Relaxed crystal structures

Eu(OH)Cl (P63mc), relaxed in PBE:
{"group": "P6_3mc", "cell": {"a": 4.045, "c": 10.838}, "sites": [["Eu", "2b", "1/3", "2/3", 0], ["O", "2b", "1/3", "2/3", 0.5756], ["H", "2b", "1/3", "2/3", 0.6656], ["Cl", "2a", 0, 0, 0.3291]]}

Eu9O8Cl2 (R-3m), relaxed in PBE:
{"group": "R-3m", "cell": {"a": 3.639, "c": 92.02}, "sites": [["Eu", "3a", 0, 0, 0], ["Eu", "6c", 0, 0, 0.6981], ["Eu", "6c", 0, 0, 0.3962], ["Eu", "6c", 0, 0, 0.0942], ["Eu", "6c", 0, 0, 0.7921], ["O", "6c", 0, 0, 0.349], ["O", "6c", 0, 0, 0.0471], ["O", "6c", 0, 0, 0.7452], ["O", "6c", 0, 0, 0.4435], ["Cl", "6c", 0, 0, 0.1451]]}

Eu9O6N2Cl2 (R-3m), relaxed in PBE:
{"group": "R-3m", "cell": {"a": 3.638, "c": 92.273}, "sites": [["Eu", "3a", 0, 0, 0], ["Eu", "6c", 0, 0, 0.6981], ["Eu", "6c", 0, 0, 0.3964], ["Eu", "6c", 0, 0, 0.095], ["Eu", "6c", 0, 0, 0.7921], ["O", "6c", 0, 0, 0.3489], ["O", "6c", 0, 0, 0.0466], ["O", "6c", 0, 0, 0.7438], ["N", "6c", 0, 0, 0.4432], ["Cl", "6c", 0, 0, 0.1452]]}

Gd9C2O6Cl2 (R-3m), relaxed in PBE:
{"group": "R-3m", "cell": {"a": 3.576, "c": 90.498}, "sites": [["Gd", "3a", 0, 0, 0], ["Gd", "6c", 0, 0, 0.6972], ["Gd", "6c", 0, 0, 0.3945], ["Gd", "6c", 0, 0, 0.0934], ["Gd", "6c", 0, 0, 0.7909], ["O", "6c", 0, 0, 0.3485], ["O", "6c", 0, 0, 0.0462], ["O", "6c", 0, 0, 0.7419], ["C", "6c", 0, 0, 0.4419], ["Cl", "6c", 0, 0, 0.1446]]}

Ni(OH)Cl (R3m), relaxed in PBE:
{"group": "R3m", "cell": {"a": 3.316, "c": 16.99}, "sites": [["Ni", "3a", 0, 0, 0], ["O", "3a", 0, 0, 0.3853], ["H", "3a", 0, 0, 0.4429], ["Cl", "3a", 0, 0, 0.5822]]}
